Relaxed point defects in SiCoFe4 (P3m1)

Each is one defect in a periodic cell, named by the atoms that it adds and removes. Nearby atoms may have rearranged, and its site needn't be the most stable one. Unless it was free, the lattice is the bulk crystal's, which may come from another functional.

One Fe vacancy (Co12Fe47Si12, net moment 134.4 μB), relaxed in r2SCAN:
71
Lattice="7.9388 0 -4.9439 -3.9694 6.8752 -4.9439 3.9694 6.8752 4.9439" pbc="T T T"
Si 3.967 6.868 -9.877
Fe 5.959 3.483 -7.38
Fe 0 6.872 -7.405
Fe 3.953 6.863 -7.424
Fe 1.986 5.715 -6.554
Fe 5.957 5.847 -6.499
Fe 4.07 9.106 -6.499
Fe 3.996 4.599 -5.801
Fe 2.013 8.018 -5.804
Si 4.027 6.902 -4.972
Si 7.887 6.912 -4.972
Si 5.948 10.25 -4.972
Si 5.963 3.427 -4.921
Si 0.007 6.877 -4.933
Si 1.971 10.311 -4.921
Co 3.973 2.285 -4.096
Co 7.944 2.286 -4.091
Co -1.982 5.736 -4.091
Co 2.016 5.73 -4.113
Co 5.959 5.704 -4.082
Co -0.007 9.166 -4.091
Co 3.945 9.175 -4.082
Co 7.958 9.184 -4.082
Co 5.939 12.577 -4.113
Fe 5.954 8.021 -3.454
Fe 5.958 1.134 -3.333
Fe 0.008 4.593 -3.333
Fe 3.981 4.57 -3.327
Fe 7.946 4.577 -3.331
Fe -1.985 8.021 -3.295
Fe 1.976 8.019 -3.331
Fe 3.952 11.455 -3.327
Fe 7.941 11.468 -3.331
Fe 1.988 3.439 -2.461
Fe 0.019 6.867 -2.48
Fe 3.992 6.886 -2.492
Fe 7.919 6.889 -2.492
Fe 5.952 10.288 -2.492
Fe 5.991 3.411 -2.436
Fe 1.943 10.294 -2.436
Fe 0.001 2.294 -1.594
Fe 3.971 2.29 -1.594
Fe 1.997 5.737 -1.61
Fe 5.954 5.729 -1.602
Fe 9.91 5.736 -1.61
Fe -0.103 9.111 -1.555
Fe 3.969 9.167 -1.602
Fe 7.939 9.167 -1.602
Fe 1.982 12.604 -1.594
Fe -0.012 4.61 -0.86
Fe 3.971 4.584 -0.853
Fe 7.939 4.552 -0.858
Fe 1.958 8.037 -0.858
Fe 5.954 8.021 -0.876
Fe 9.922 8.022 -0.853
Fe -0.017 11.435 -0.86
Fe 3.969 11.457 -0.853
Fe 1.985 1.146 -0.849
Si 1.98 3.443 0.011
Si 3.967 6.886 -0.012
Si 7.931 6.868 -0.012
Si 1.99 10.326 0.023
Si 5.964 10.31 -0.012
Co 5.946 5.73 0.848
Co 1.968 5.756 0.831
Co 3.974 9.173 0.848
Fe 3.957 4.586 1.611
Fe 1.99 8.038 1.616
Fe 5.954 8.021 1.607
Fe 1.983 3.458 2.464
Fe 3.967 6.877 2.483

One Co vacancy (Co11Fe48Si12, net moment 134.1 μB), relaxed in r2SCAN:
71
Lattice="7.9388 0 -4.9439 -3.9694 6.8752 -4.9439 3.9694 6.8752 4.9439" pbc="T T T"
Fe 5.97 3.422 -7.385
Fe 3.971 6.853 -7.398
Fe 3.969 9.167 -6.597
Fe 1.99 5.722 -6.545
Fe 5.952 5.733 -6.548
Fe 3.985 4.556 -5.792
Fe 1.993 8.023 -5.814
Fe 5.948 8.028 -5.814
Si 0.006 6.875 -4.97
Si 3.974 6.87 -4.957
Si 5.956 10.319 -4.957
Si 7.944 0.051 -4.913
Si 5.996 3.408 -4.913
Co 3.983 2.285 -4.098
Co -1.986 5.744 -4.098
Co 1.978 5.731 -4.099
Co 5.955 5.713 -4.098
Co -0.015 9.174 -4.098
Co 3.969 9.167 -4.11
Co 7.94 9.16 -4.099
Co 5.968 12.614 -4.098
Fe 6.037 1.191 -3.369
Fe 7.936 4.49 -3.369
Fe -2.065 8.07 -3.369
Fe -0.007 4.587 -3.333
Fe 3.952 4.581 -3.329
Fe 1.978 8.029 -3.345
Fe 5.95 8.011 -3.345
Fe 7.95 11.445 -3.329
Fe 3.98 11.46 -3.345
Fe 4.012 0.015 -2.493
Fe 5.934 3.447 -2.454
Fe 7.931 6.831 -2.493
Fe -0.035 6.904 -2.493
Fe 3.962 6.875 -2.472
Fe -1.966 10.325 -2.454
Fe 1.988 10.319 -2.472
Fe 5.958 10.307 -2.472
Fe 1.963 3.431 -2.441
Fe 3.974 2.292 -1.604
Fe 1.97 5.747 -1.609
Fe 5.945 5.728 -1.601
Fe 9.922 5.726 -1.604
Fe 7.931 9.145 -1.609
Fe 0.003 9.175 -1.601
Fe 3.969 9.167 -1.602
Fe 2.007 12.609 -1.609
Fe 0 2.292 -1.485
Fe 2.007 1.138 -0.868
Fe -0.004 4.607 -0.868
Fe 7.936 4.575 -0.87
Fe 1.985 8.03 -0.854
Fe 5.947 8.017 -0.854
Fe 9.905 8.006 -0.868
Fe 3.977 11.454 -0.854
Fe 3.938 4.584 -0.848
Fe 0.016 11.485 -0.848
Si 1.938 3.416 0.031
Si 5.948 3.437 -0.013
Si -0.003 6.881 -0.027
Si 3.959 6.88 0.002
Si 7.936 6.87 -0.027
Si 1.994 10.319 0.002
Si 5.955 10.302 0.002
Co 1.973 5.721 0.846
Co 5.959 5.734 0.845
Co 3.969 9.167 0.865
Fe 3.976 4.6 1.615
Fe 1.986 8.013 1.611
Fe 5.96 8.026 1.611
Fe 3.975 6.897 2.503

One Si vacancy (Co12Fe48Si11, net moment 137.9 μB), relaxed in r2SCAN:
71
Lattice="7.9388 0 -4.9439 -3.9694 6.8752 -4.9439 3.9694 6.8752 4.9439" pbc="T T T"
Fe 3.961 6.858 -7.425
Fe 1.978 5.726 -6.554
Fe 5.95 5.729 -6.553
Fe 3.963 9.156 -6.557
Fe 3.962 4.584 -5.82
Fe 1.979 8.019 -5.798
Fe 5.977 8.038 -5.802
Si 3.975 6.872 -4.968
Si 6.01 10.343 -4.973
Si 5.942 3.452 -4.949
Si 0.01 6.876 -4.92
Si 7.941 6.86 -4.919
Si 1.988 10.311 -4.932
Co 3.958 2.29 -4.098
Co 7.919 2.281 -4.101
Co -1.966 5.739 -4.082
Co 1.989 5.734 -4.096
Co 5.948 5.728 -4.095
Co 7.939 9.137 -4.083
Co -0.005 9.171 -4.09
Co 3.995 9.162 -4.113
Co 5.919 12.607 -4.082
Fe 7.933 11.445 -3.445
Fe 5.926 1.145 -3.321
Fe 0.01 4.595 -3.325
Fe 3.964 4.582 -3.338
Fe 7.934 4.578 -3.327
Fe -1.981 8.029 -3.325
Fe 1.988 8.024 -3.336
Fe 5.961 8.007 -3.328
Fe 3.95 11.446 -3.328
Fe 1.983 3.439 -2.458
Fe 5.948 3.44 -2.458
Fe 9.9 3.423 -2.477
Fe 3.968 6.874 -2.459
Fe 1.999 10.292 -2.48
Fe 5.962 10.318 -2.491
Fe 9.901 10.324 -2.488
Fe 0.003 6.916 -2.436
Fe 7.965 6.854 -2.434
Fe 3.923 13.732 -2.436
Fe -0.016 2.316 -1.606
Fe 3.965 2.295 -1.591
Fe 1.982 5.731 -1.59
Fe 5.95 5.728 -1.591
Fe 9.992 5.658 -1.57
Fe 3.975 9.169 -1.608
Fe 7.928 9.17 -1.601
Fe -0.003 9.282 -1.556
Fe 1.9 12.529 -1.571
Fe 1.965 1.132 -0.859
Fe 7.957 4.578 -0.852
Fe 1.968 8.043 -0.86
Fe 5.945 8.02 -0.851
Fe 9.919 8.004 -0.857
Fe 3.941 11.466 -0.852
Fe -0.007 4.592 -0.845
Fe 3.966 4.587 -0.846
Si 1.974 3.449 0.02
Si 3.96 6.88 0.03
Si 7.91 6.866 0.027
Si 1.924 10.349 -0.027
Si 5.945 10.321 -0.01
Fe -0.01 13.696 -0.026
Co 3.947 9.192 0.834
Co 1.985 5.725 0.857
Co 5.94 5.723 0.856
Fe 1.986 8.014 1.616
Fe 5.937 8.022 1.614
Fe 3.963 4.575 1.656
Fe 3.963 6.893 2.482
